Relaxed surfaces of CsAs2Ru8Si2Y3Ge4 (P4/mmm)

Miller indices refer to the conventional cell with roughly a = 4.2 Å, c = 21.6 Å. A slab's termination, or an adsorbate's site, needn't be the most stable one. Unless it was free, the lattice is the bulk crystal's, which may come from another functional.

A (001) slab (4 As, 2 Cs, 8 Ge, 16 Ru, 4 Si and 6 Y atoms), relaxed in r2SCAN:
40
Lattice="5.9485 0 0 0 5.9485 0 0 0 38.0434" pbc="T T F"
Cs 0 0 8.532
As 2.974 0 10.559
As 0 2.974 10.559
Ru 1.495 1.495 11.739
Ru 4.454 1.495 11.739
Ru 1.495 4.454 11.739
Ru 4.454 4.454 11.739
Si 0 0 12.792
Si 2.974 2.974 12.817
Y 2.974 0 14.118
Y 0 2.974 14.118
Ge 0 0 15.327
Ge 2.974 2.974 15.339
Ru 1.486 1.486 16.555
Ru 4.463 1.486 16.555
Ru 1.486 4.463 16.555
Ru 4.463 4.463 16.555
Ge 2.974 0 17.738
Ge 0 2.974 17.738
Y 0 0 19.023
Y 2.974 2.974 19.021
Ge 2.974 0 20.305
Ge 0 2.974 20.305
Ru 1.488 1.488 21.488
Ru 4.46 1.488 21.488
Ru 1.488 4.46 21.488
Ru 4.46 4.46 21.488
Ge 0 0 22.705
Ge 2.974 2.974 22.716
Y 2.974 0 23.926
Y 0 2.974 23.926
Si 0 0 25.226
Si 2.974 2.974 25.252
Ru 1.48 1.48 26.304
Ru 4.469 1.48 26.304
Ru 1.48 4.469 26.304
Ru 4.469 4.469 26.304
As 2.974 0 27.485
As 0 2.974 27.485
Cs 2.974 2.974 29.511

A (101) slab (6 As, 3 Cs, 12 Ge, 24 Ru, 6 Si and 9 Y atoms), relaxed in r2SCAN with the first 24 atoms held:
60
Lattice="4.2063 0 0 0 22.068 0 0 0 29.7004" pbc="T T F"
Si 0 3.734 12.522
Y 2.103 15.047 12.576
Ge 0 6.216 13.004
Ru 0 17.373 13.028
Ru 2.103 7.414 13.236
As 2.103 18.53 13.252
Y 0 9.831 13.706
As 2.103 1.133 14.159
Ru 2.103 12.249 14.175
Ru 0 2.29 14.384
Ge 0 13.447 14.408
Y 2.103 4.615 14.835
Si 0 15.929 14.89
Ru 2.103 16.972 15.092
Ru 0 7.013 15.301
Ge 2.103 8.172 15.526
Cs 0 20.464 15.77
Ge 2.103 10.689 16.015
Ru 0 11.848 16.24
Ru 2.103 1.889 16.448
Si 0 2.932 16.651
Y 2.103 14.246 16.705
Ge 0 5.414 17.133
Ru 0 16.571 17.157
Ru 2.103 3.772 8.372
Si 0 4.763 8.519
Ge 0 7.292 8.773
Ru 2.103 8.407 9.158
Y 0 10.626 9.706
As 2.103 2.036 9.97
Ru 2.103 12.935 10.046
Ge 0 14.117 10.124
Ru 0 3.183 10.267
Y 2.103 5.473 10.684
Si 0 16.578 10.818
Ru 2.103 17.552 11.086
Ru 0 7.864 11.162
Cs 0 21.255 11.35
Ge 2.103 9.004 11.464
Ge 2.103 11.474 11.928
Ru 0 12.647 12.089
Ru 2.103 2.682 12.31
Ru 2.103 6.624 17.4
As 2.103 17.718 17.413
Y 0 8.985 17.99
Ru 2.103 11.397 18.323
Ru 0 1.612 18.476
Ge 0 12.615 18.499
As 2.103 0.596 18.669
Y 2.103 3.721 18.858
Si 0 15.068 18.912
Ru 2.103 16.096 19.225
Ru 0 6.222 19.389
Ge 2.103 7.288 19.772
Cs 0 19.423 20.168
Ge 2.103 9.914 20.284
Ru 0 11.06 20.329
Y 2.103 13.424 20.76
Ru 0 15.497 21.146
As 2.103 16.383 21.702

A (102) slab (6 As, 3 Cs, 12 Ge, 24 Ru, 6 Si and 9 Y atoms), relaxed in r2SCAN with the first 22 atoms held:
60
Lattice="4.2063 0 0 0 23.2395 0 0 0 29.4885" pbc="T T F"
Si 0 2.785 12.496
Si 0 15.887 13.072
Ge 2.103 10.531 13.248
Ge 0 5.141 13.411
Ru 2.103 16.878 13.456
As 2.103 23.174 13.645
Ru 0 11.632 13.675
Ru 2.103 6.279 13.853
Ru 0 1.032 14.071
Y 2.103 13.908 14.559
Y 0 8.574 14.744
Cs 0 20.194 14.744
Y 2.103 3.241 14.929
Ru 0 16.117 15.417
Ru 2.103 10.87 15.636
Ru 0 5.517 15.813
As 2.103 17.215 15.843
Ru 2.103 0.271 16.032
Ge 0 12.008 16.077
Ge 2.103 6.618 16.241
Si 0 1.262 16.417
Si 0 14.364 16.993
Ru 2.103 3.525 8.416
Si 0 4.471 8.724
Ge 2.103 11.923 9.281
Ge 0 6.923 9.436
As 2.103 1.54 9.691
Ru 0 12.939 9.795
Ru 2.103 7.942 9.98
Ru 0 2.62 10.18
Cs 0 21.751 10.687
Y 0 10.169 10.83
Y 2.103 15.493 10.797
Y 2.103 4.819 10.988
Ru 0 17.508 11.512
As 2.103 18.531 11.488
Ru 2.103 12.378 11.68
Ru 0 7.071 11.879
Ru 2.103 1.786 12.103
Ge 0 13.523 12.149
Ge 2.103 8.16 12.353
Ge 2.103 8.989 17.135
Ge 0 3.626 17.339
Ru 2.103 15.363 17.385
Ru 0 10.078 17.61
Ru 2.103 4.771 17.808
As 2.103 21.857 18
Ru 0 22.881 17.976
Y 2.103 12.33 18.501
Y 2.103 1.656 18.691
Y 0 6.98 18.658
Cs 0 18.637 18.802
Ru 0 14.529 19.309
Ru 2.103 9.207 19.508
Ru 0 4.21 19.694
As 2.103 15.609 19.797
Ge 0 10.226 20.053
Ge 2.103 5.226 20.208
Si 0 12.678 20.764
Ru 2.103 13.624 21.073

A (102) slab (10 As, 5 Cs, 20 Ge, 40 Ru, 10 Si and 15 Y atoms), relaxed in r2SCAN with the first 22 atoms held:
100
Lattice="4.2063 0 0 0 23.2395 0 0 0 37.3305" pbc="T T F"
Si 0 1.262 16.417
Si 0 14.364 16.993
Ge 2.103 9.008 17.169
Ge 0 3.619 17.332
Ru 2.103 15.355 17.377
Ru 0 10.109 17.596
As 2.103 21.651 17.566
Ru 2.103 4.756 17.774
Ru 0 22.749 17.992
Y 2.103 12.385 18.48
Y 0 7.052 18.665
Cs 0 18.672 18.665
Y 2.103 1.718 18.85
Ru 0 14.594 19.338
Ru 2.103 9.348 19.557
Ru 0 3.995 19.734
As 2.103 15.692 19.764
Ge 0 10.485 19.998
Ru 2.103 21.988 19.953
Ge 2.103 5.095 20.162
Si 0 22.979 20.338
Si 0 12.842 20.914
Ru 2.103 3.523 8.418
Si 0 4.476 8.723
Ge 2.103 11.953 9.306
Ge 0 6.935 9.424
As 2.103 1.551 9.706
Ru 0 12.958 9.825
Ru 2.103 7.956 9.973
Ru 0 2.632 10.192
Cs 0 21.739 10.662
Y 0 10.176 10.838
Y 2.103 15.441 10.8
Y 2.103 4.833 10.984
Ru 0 17.411 11.53
As 2.103 18.452 11.464
Ru 2.103 12.359 11.712
Ru 0 7.079 11.867
Ru 2.103 1.796 12.115
Ge 0 13.492 12.192
Ge 2.103 8.164 12.346
Si 0 2.792 12.518
Si 0 15.824 13.166
Ge 2.103 10.516 13.287
Ge 0 5.16 13.409
Ru 2.103 16.857 13.45
As 2.103 23.162 13.627
Ru 0 11.599 13.701
Ru 2.103 6.292 13.845
Ru 0 1.02 14.071
Y 2.103 13.907 14.557
Cs 0 20.135 14.601
Y 0 8.56 14.731
Y 2.103 3.235 14.915
Ru 0 16.137 15.462
Ru 2.103 10.884 15.661
Ru 0 5.522 15.813
As 2.103 17.24 15.852
Ru 2.103 0.263 16.024
Ge 0 12.019 16.095
Ge 2.103 6.622 16.241
Ge 2.103 7.482 21.089
Ge 0 2.085 21.236
Ru 2.103 13.84 21.307
Ru 0 8.581 21.517
As 2.103 20.103 21.478
Ru 2.103 3.219 21.669
Ru 0 21.206 21.868
Y 2.103 10.869 22.415
Y 0 5.544 22.599
Cs 0 17.208 22.729
Y 2.103 0.197 22.773
Ru 0 13.084 23.259
Ru 2.103 7.812 23.486
Ru 0 2.505 23.629
As 2.103 14.181 23.704
Ge 0 8.943 23.922
Ru 2.103 20.486 23.881
Ge 2.103 3.588 24.044
Si 0 21.519 24.165
Si 0 11.312 24.812
Ge 2.103 5.939 24.985
Ge 0 0.611 25.139
Ru 2.103 12.308 25.215
Ru 0 7.024 25.464
Ru 2.103 1.744 25.618
Ru 0 19.932 25.8
As 2.103 18.892 25.866
Y 2.103 9.271 26.346
Y 0 3.928 26.492
Y 2.103 21.902 26.53
Cs 0 15.604 26.668
Ru 0 11.471 27.139
Ru 2.103 6.147 27.358
Ru 0 1.145 27.505
As 2.103 12.553 27.624
Ge 0 7.169 27.906
Ge 2.103 2.151 28.025
Si 0 9.628 28.607
Ru 2.103 10.581 28.912

A (113) slab (8 As, 4 Cs, 16 Ge, 32 Ru, 8 Si and 12 Y atoms), relaxed in r2SCAN with the first 33 atoms held:
80
Lattice="5.9485 0 0 2.9743 23.429 0 0 0 27.4841" pbc="T T F"
Ru 1.487 1.59 11.91
Ru 4.461 1.59 11.91
Ge 2.974 5.477 11.903
Cs 2.974 21.164 11.931
Ge 5.949 13.421 11.958
Ru 4.461 17.308 11.951
Ru 7.436 17.308 11.951
Y 2.974 14.551 12.423
Ge 5.949 7.697 12.817
As 5.949 23.364 12.837
Ru 4.461 11.726 12.868
Ru 7.436 11.726 12.868
Si 5.949 15.758 12.921
Y 2.974 8.883 13.306
Si 5.949 2.007 13.69
Ru 1.487 6.039 13.743
Ru 4.461 6.039 13.743
Ge 5.949 10.068 13.794
As 2.974 17.831 13.774
Y 2.974 3.215 14.188
Ru 1.487 0.457 14.66
Ru 4.461 0.457 14.66
Ge 5.949 4.344 14.653
Ge 2.974 12.288 14.708
Ru 4.461 16.175 14.701
Ru 7.436 16.175 14.701
Cs 5.949 20.031 14.681
Y 5.949 13.418 15.174
Ge 2.974 6.564 15.567
Ru 1.487 10.593 15.619
Ru 4.461 10.593 15.619
As 2.974 22.231 15.587
Si 2.974 14.626 15.671
Si 5.949 4.187 8.298
As 2.974 19.605 8.287
Cs 5.949 22.213 8.612
Y 2.974 5.315 8.963
Ge 5.949 6.498 9.218
Ru 1.545 2.751 9.251
Ru 4.403 2.751 9.251
Ge 2.974 14.395 9.251
Ru 4.611 18.274 9.3
Ru 7.286 18.274 9.3
Y 5.949 15.608 9.777
As 5.949 1.062 10.056
Ge 2.974 8.833 10.101
Ru 4.59 12.84 10.113
Ru 7.307 12.84 10.113
Si 2.974 16.786 10.17
Y 5.949 10.03 10.718
Ru 1.482 7.194 10.937
Ru 4.466 7.194 10.937
Si 2.974 3.159 11.027
Ge 2.974 11.239 10.973
As 5.949 19.059 11.123
Y 5.949 4.218 11.435
Y 5.949 7.853 16.192
Si 2.974 0.946 16.422
Ge 2.974 8.885 16.434
Ru 1.457 4.946 16.513
Ru 4.492 4.946 16.513
As 5.949 16.674 16.566
Y 5.949 2.26 17.174
Ge 2.974 3.234 17.37
Ru 4.429 14.985 17.388
Ru 7.468 14.985 17.388
Ru 4.325 22.977 17.387
Ru 7.572 22.977 17.387
Ge 5.949 11.088 17.54
Y 2.974 12.334 17.776
Cs 2.974 18.968 18.007
Ru 1.615 9.409 18.309
Ru 4.333 9.409 18.309
Si 5.949 13.497 18.267
Ge 5.949 5.63 18.385
As 5.949 21.626 18.383
Y 2.974 6.471 18.735
Ru 1.514 3.946 19.13
Ru 4.434 3.946 19.13
Ge 5.949 7.984 19.389

A (100) slab (6 As, 3 Cs, 12 Ge, 24 Ru, 6 Si and 9 Y atoms), relaxed in r2SCAN with the first 20 atoms held:
60
Lattice="4.2063 0 0 0 21.6634 0 0 0 26.8956" pbc="T T F"
Cs 0 0 12.396
Ru 2.103 3.557 12.396
Si 0 4.621 12.396
Ge 0 7.149 12.396
Ru 2.103 8.369 12.396
Y 0 10.832 12.396
Ru 2.103 13.294 12.396
Ge 0 14.515 12.396
Si 0 17.043 12.396
Ru 2.103 18.106 12.396
As 2.103 2.379 14.499
Ru 0 3.557 14.499
Y 2.103 5.927 14.499
Ru 0 8.369 14.499
Ge 2.103 9.55 14.499
Ge 2.103 12.114 14.499
Ru 0 13.294 14.499
Y 2.103 15.737 14.499
Ru 0 18.106 14.499
As 2.103 19.284 14.499
Cs 0 0 8.122
Ge 0 7.336 8.05
Ge 0 14.327 8.05
Ru 2.103 8.516 8.208
Ru 2.103 13.148 8.208
Ru 2.103 3.78 8.339
Si 0 4.788 8.269
Y 0 10.832 8.325
Si 0 16.876 8.269
Ru 2.103 17.883 8.339
Y 2.103 5.978 10.246
Y 2.103 15.686 10.246
As 2.103 2.397 10.259
Ru 0 3.594 10.301
Ru 0 8.393 10.272
Ge 2.103 9.573 10.343
Ge 2.103 12.09 10.343
Ru 0 13.27 10.272
Ru 0 18.069 10.301
As 2.103 19.266 10.259
Si 0 4.693 16.506
Si 0 16.97 16.506
Ru 2.103 3.622 16.611
Ge 0 7.185 16.57
Ru 2.103 8.412 16.628
Ru 2.103 13.251 16.628
Ge 0 14.478 16.57
Ru 2.103 18.042 16.611
Y 0 10.832 16.766
Cs 0 0 17.269
Ru 0 3.863 18.622
Y 2.103 5.971 18.624
Y 2.103 15.693 18.624
Ru 0 17.8 18.622
Ru 0 8.365 18.662
Ru 0 13.299 18.662
Ge 2.103 9.5 18.839
Ge 2.103 12.163 18.839
As 2.103 2.892 18.991
As 2.103 18.772 18.991

A (112) slab (8 As, 4 Cs, 16 Ge, 32 Ru, 8 Si and 12 Y atoms), relaxed in r2SCAN:
80
Lattice="5.9485 0 0 0 22.4652 0 0 0 28.2736" pbc="T T F"
Si 0 4.412 8.225
Y 2.974 5.614 8.792
Ge 0 6.819 8.888
Ru 1.544 3.098 9.345
Ru 4.404 3.098 9.345
Ru 1.447 13.18 9.266
Ru 4.501 13.18 9.266
As 0 18.866 9.31
Cs 2.974 21.505 9.255
Ge 2.974 9.237 9.502
Y 0 10.781 9.958
Ge 2.974 11.65 10.244
As 0 1.48 10.305
Ru 1.469 7.714 10.514
Ru 4.48 7.714 10.514
Ru 1.649 17.738 10.535
Ru 4.3 17.738 10.535
Ge 0 14.058 10.957
Si 2.974 3.669 11.081
Y 2.974 15.041 11.078
Y 0 4.755 11.321
Si 0 16.435 11.61
Ge 2.974 6.146 11.68
Ru 1.504 12.455 12.027
Ru 4.445 12.455 12.027
Ru 1.483 2.172 12.098
Ru 4.465 2.172 12.098
Ge 0 8.509 12.29
As 2.974 18.725 12.274
Cs 0 20.864 12.578
Y 2.974 9.698 12.774
Ge 0 10.924 13.138
As 2.974 0.646 13.239
Ru 1.484 17.093 13.309
Ru 4.465 17.093 13.309
Ru 1.462 6.923 13.385
Ru 4.487 6.923 13.385
Si 0 2.833 13.808
Ge 2.974 13.234 13.82
Y 0 14.392 14.095
Y 2.974 4.135 14.179
Ge 0 5.293 14.454
Si 2.974 15.694 14.466
Ru 1.513 11.604 14.888
Ru 4.436 11.604 14.888
Ru 1.491 1.434 14.965
Ru 4.458 1.434 14.965
As 0 17.881 15.035
Ge 2.974 7.603 15.136
Y 0 8.83 15.499
Cs 2.974 20.129 15.696
Ge 2.974 10.019 15.984
As 0 22.268 15.999
Ru 1.47 6.073 16.247
Ru 4.478 6.073 16.247
Ru 1.491 16.356 16.176
Ru 4.458 16.356 16.176
Ge 0 12.381 16.594
Si 2.974 2.093 16.663
Y 2.974 13.772 16.953
Y 0 3.486 17.195
Si 0 14.859 17.193
Ge 2.974 4.469 17.317
Ru 1.326 0.789 17.739
Ru 4.623 0.789 17.739
Ru 1.505 10.814 17.759
Ru 4.443 10.814 17.759
Ge 0 6.878 18.029
As 2.974 17.048 17.968
Y 2.974 7.747 18.316
Ge 0 9.291 18.771
Ru 1.43 15.43 18.929
Ru 4.518 15.43 18.929
Ru 1.527 5.347 19.008
Ru 4.421 5.347 19.008
Cs 0 19.488 19.019
As 2.974 22.126 18.964
Ge 2.974 11.709 19.386
Y 0 12.913 19.482
Si 2.974 14.116 20.049

A (201) slab (10 As, 5 Cs, 20 Ge, 40 Ru, 10 Si and 15 Y atoms), relaxed in r2SCAN with the first 36 atoms held:
100
Lattice="4.2063 0 0 0 43.5305 0 0 0 26.6165" pbc="T T F"
Ge 0 14.04 11.456
Y 2.103 37.022 11.574
Si 0 16.557 11.7
Ru 2.103 17.615 11.803
Ru 0 39.38 11.803
As 2.103 40.553 11.917
Cs 0 21.156 12.147
As 2.103 1.759 12.377
Ru 0 2.931 12.49
Ru 2.103 24.696 12.49
Si 0 25.755 12.593
Y 2.103 5.289 12.719
Ge 0 28.271 12.837
Ru 0 7.72 12.955
Ru 2.103 29.485 12.955
Ge 2.103 8.895 13.069
Y 0 31.937 13.193
Ge 2.103 11.447 13.317
Ru 0 12.623 13.431
Ru 2.103 34.388 13.431
Ge 0 35.602 13.549
Y 2.103 15.053 13.667
Si 0 38.119 13.793
Ru 0 17.412 13.896
Ru 2.103 39.177 13.896
As 2.103 18.584 14.01
Cs 0 42.718 14.24
As 2.103 23.321 14.47
Ru 2.103 2.728 14.584
Ru 0 24.493 14.584
Si 0 3.786 14.686
Y 2.103 26.851 14.813
Ge 0 6.302 14.931
Ru 2.103 7.517 15.049
Ru 0 29.282 15.049
Ge 2.103 30.457 15.163
As 2.103 2.676 7.961
Ru 0 3.616 8.421
Ru 2.103 25.392 8.455
Si 0 26.4 8.498
Ge 0 28.942 8.526
Y 2.103 5.718 8.623
Ru 0 8.116 8.81
Ge 2.103 9.263 8.752
Ru 2.103 30.089 8.8
Ge 2.103 11.918 9.02
Y 0 32.349 9.135
Ge 0 35.872 9.23
Ru 0 13.028 9.281
Ru 2.103 34.69 9.257
Y 2.103 15.481 9.597
As 2.103 18.677 9.556
Cs 0 43.311 9.645
Ru 0 17.662 9.745
Si 0 38.386 9.674
Ru 2.103 39.392 9.854
As 2.103 23.839 10.223
Ru 2.103 3.194 10.394
Ru 0 25.004 10.399
Si 0 4.257 10.602
Y 2.103 27.305 10.596
Ge 0 6.737 10.78
Ru 2.103 7.968 10.839
Ru 0 29.734 10.85
Y 0 10.391 10.957
Ge 2.103 30.901 11.038
Ru 2.103 12.809 11.312
Ge 2.103 33.405 11.263
Ru 0 34.589 11.321
Y 0 9.944 15.427
Ge 2.103 32.977 15.362
Ru 2.103 12.378 15.544
Ru 0 34.153 15.535
Ge 0 13.609 15.606
Si 0 16.085 15.784
Y 2.103 36.553 15.81
Ru 2.103 17.149 15.99
Ru 0 38.93 15.986
As 2.103 40.119 16.129
Ru 2.103 24.48 16.534
Ru 0 2.644 16.624
Cs 0 20.567 16.727
Si 0 25.484 16.712
Y 2.103 4.777 16.804
As 2.103 1.645 16.916
Ru 0 7.325 17.091
Ge 0 27.996 17.149
Ru 2.103 29.171 17.145
Y 0 31.533 17.244
Ge 2.103 8.419 17.347
Ge 2.103 11.08 17.627
Ru 0 12.227 17.574
Ru 2.103 33.843 17.584
Y 2.103 14.631 17.763
Ge 0 34.998 17.847
Si 0 37.551 17.901
Ru 2.103 38.573 17.916
Ru 0 16.732 17.961
As 2.103 17.672 18.426
Cs 0 42.323 18.369

A (201) slab (10 As, 5 Cs, 20 Ge, 40 Ru, 10 Si and 15 Y atoms), relaxed in r2SCAN with the first 39 atoms held:
100
Lattice="4.2063 0 0 0 43.5305 0 0 0 27.063" pbc="T T F"
Y 2.103 37.022 11.574
Si 0 16.557 11.7
Ru 2.103 17.615 11.803
Ru 0 39.38 11.803
As 2.103 40.553 11.917
Cs 0 21.156 12.147
As 2.103 1.759 12.377
Ru 0 2.931 12.49
Ru 2.103 24.696 12.49
Si 0 25.755 12.593
Y 2.103 5.289 12.719
Ge 0 28.271 12.837
Ru 0 7.72 12.955
Ru 2.103 29.485 12.955
Ge 2.103 8.895 13.069
Y 0 31.937 13.193
Ge 2.103 11.447 13.317
Ru 0 12.623 13.431
Ru 2.103 34.388 13.431
Ge 0 35.602 13.549
Y 2.103 15.053 13.667
Si 0 38.119 13.793
Ru 0 17.412 13.896
Ru 2.103 39.177 13.896
As 2.103 18.584 14.01
Cs 0 42.718 14.24
As 2.103 23.321 14.47
Ru 2.103 2.728 14.584
Ru 0 24.493 14.584
Si 0 3.786 14.686
Y 2.103 26.851 14.813
Ge 0 6.302 14.931
Ru 2.103 7.517 15.049
Ru 0 29.282 15.049
Ge 2.103 30.457 15.163
Y 0 9.968 15.287
Ge 2.103 33.009 15.41
Ru 2.103 12.419 15.525
Ru 0 34.185 15.525
As 2.103 2.671 7.962
Ru 0 3.612 8.421
Y 2.103 5.707 8.613
Ge 0 28.768 8.614
Ge 2.103 9.267 8.748
Ru 0 8.124 8.815
Ru 2.103 29.899 8.812
Ge 2.103 11.929 9.021
Y 0 32.337 9.168
Ge 0 35.86 9.231
Ru 0 13.039 9.298
Ru 2.103 34.671 9.255
As 2.103 18.667 9.55
Y 2.103 15.481 9.595
Cs 0 43.311 9.634
Ru 0 17.655 9.744
Si 0 38.383 9.672
Ru 2.103 39.387 9.855
As 2.103 24.113 10.082
Ru 2.103 3.196 10.399
Ru 0 25.046 10.453
Si 0 4.258 10.601
Y 2.103 27.275 10.588
Ge 0 6.736 10.776
Ru 2.103 7.972 10.84
Ru 0 29.701 10.849
Y 0 10.4 10.941
Ge 2.103 30.877 11.006
Ru 2.103 12.809 11.316
Ge 2.103 33.387 11.266
Ru 0 34.578 11.321
Ge 0 14.041 11.484
Ge 0 13.638 15.606
Si 0 16.103 15.793
Y 2.103 36.575 15.819
Ru 2.103 17.173 15.996
Ru 0 38.951 15.982
As 2.103 40.143 16.121
Ru 2.103 24.484 16.534
Y 2.103 4.993 16.585
Ru 0 2.73 16.743
Cs 0 20.601 16.719
Si 0 25.486 16.708
As 2.103 1.592 16.847
Ru 2.103 29.171 17.143
Ru 0 7.049 17.242
Ge 0 27.996 17.153
Y 0 31.527 17.233
Ge 2.103 8.327 17.332
Ru 0 12.181 17.524
Ge 2.103 11.049 17.57
Ru 2.103 33.895 17.606
Y 2.103 14.655 17.743
Ge 0 35.043 17.84
Si 0 37.591 17.908
Ru 2.103 38.612 17.918
Ru 0 16.776 17.965
As 2.103 17.714 18.422
Cs 0 42.34 18.439
Si 0 4.395 18.458
Ru 2.103 3.252 18.627

A (113) slab (8 As, 4 Cs, 16 Ge, 32 Ru, 8 Si and 12 Y atoms), relaxed in r2SCAN with the first 27 atoms held:
80
Lattice="5.9485 0 0 2.9743 23.429 0 0 0 28.2664" pbc="T T F"
Y 5.949 11.153 12.339
Ge 2.974 4.299 12.733
Ru 1.487 8.328 12.784
Ru 4.461 8.328 12.784
Si 2.974 12.36 12.837
As 2.974 19.965 12.752
Y 5.949 5.484 13.221
Si 5.949 22.038 13.606
Ru 1.487 2.641 13.658
Ru 4.461 2.641 13.658
Ge 2.974 6.67 13.71
As 5.949 14.433 13.69
Y 2.974 23.245 14.103
Ge 2.974 0.946 14.569
Ge 5.949 8.89 14.624
Ru 4.461 12.777 14.617
Ru 7.436 12.777 14.617
Cs 2.974 16.633 14.596
Ru 4.461 20.488 14.576
Ru 7.436 20.488 14.576
Y 2.974 10.02 15.089
Ge 5.949 3.166 15.483
Ru 1.487 7.195 15.534
Ru 4.461 7.195 15.534
As 5.949 18.833 15.503
Si 5.949 11.227 15.587
Y 2.974 4.352 15.971
As 5.949 16.217 8.225
Cs 2.974 18.857 8.703
Ge 5.949 10.934 9.208
Ru 4.313 14.857 9.209
Ru 7.584 14.857 9.209
Y 2.974 12.182 9.707
Ge 5.949 5.328 9.96
As 5.949 21.235 9.993
Ru 1.646 9.422 10.103
Ru 4.303 9.422 10.103
Si 5.949 13.357 10.056
Y 2.974 6.578 10.6
Ru 1.583 3.806 10.901
Ru 4.365 3.806 10.901
Ge 5.949 7.766 10.905
As 2.974 15.623 11.035
Si 2.974 23.183 11.071
Y 2.974 1.001 11.544
Ge 5.949 2.149 11.733
Cs 5.949 17.745 11.782
Ru 4.479 21.626 11.783
Ru 7.418 21.626 11.783
Ru 4.481 13.874 11.853
Ru 7.416 13.874 11.853
Ge 2.974 10.065 11.992
Ge 5.949 5.494 16.33
Si 2.974 20.913 16.334
Ru 1.531 1.553 16.453
Ru 4.418 1.553 16.453
As 2.974 13.283 16.473
Y 5.949 22.154 16.807
Ge 2.974 23.238 17.174
Ru 4.493 11.598 17.302
Ru 7.404 11.598 17.302
Ru 4.48 19.415 17.321
Ru 7.417 19.415 17.321
Ge 2.974 7.724 17.435
Y 5.949 8.976 17.69
Cs 5.949 15.363 18.147
Ru 1.359 6.04 18.209
Ru 4.59 6.04 18.209
Si 2.974 10.119 18.194
Ge 2.974 2.128 18.362
As 2.974 17.807 18.388
Y 5.949 3.305 18.612
Ru 1.279 0.492 19.097
Ru 4.67 0.492 19.097
Si 5.949 20.093 19.058
Ge 2.974 4.584 19.199
Y 2.974 20.997 19.507
Ge 5.949 22.439 19.931
Ru 4.438 18.692 20.031
Ru 7.459 18.692 20.031
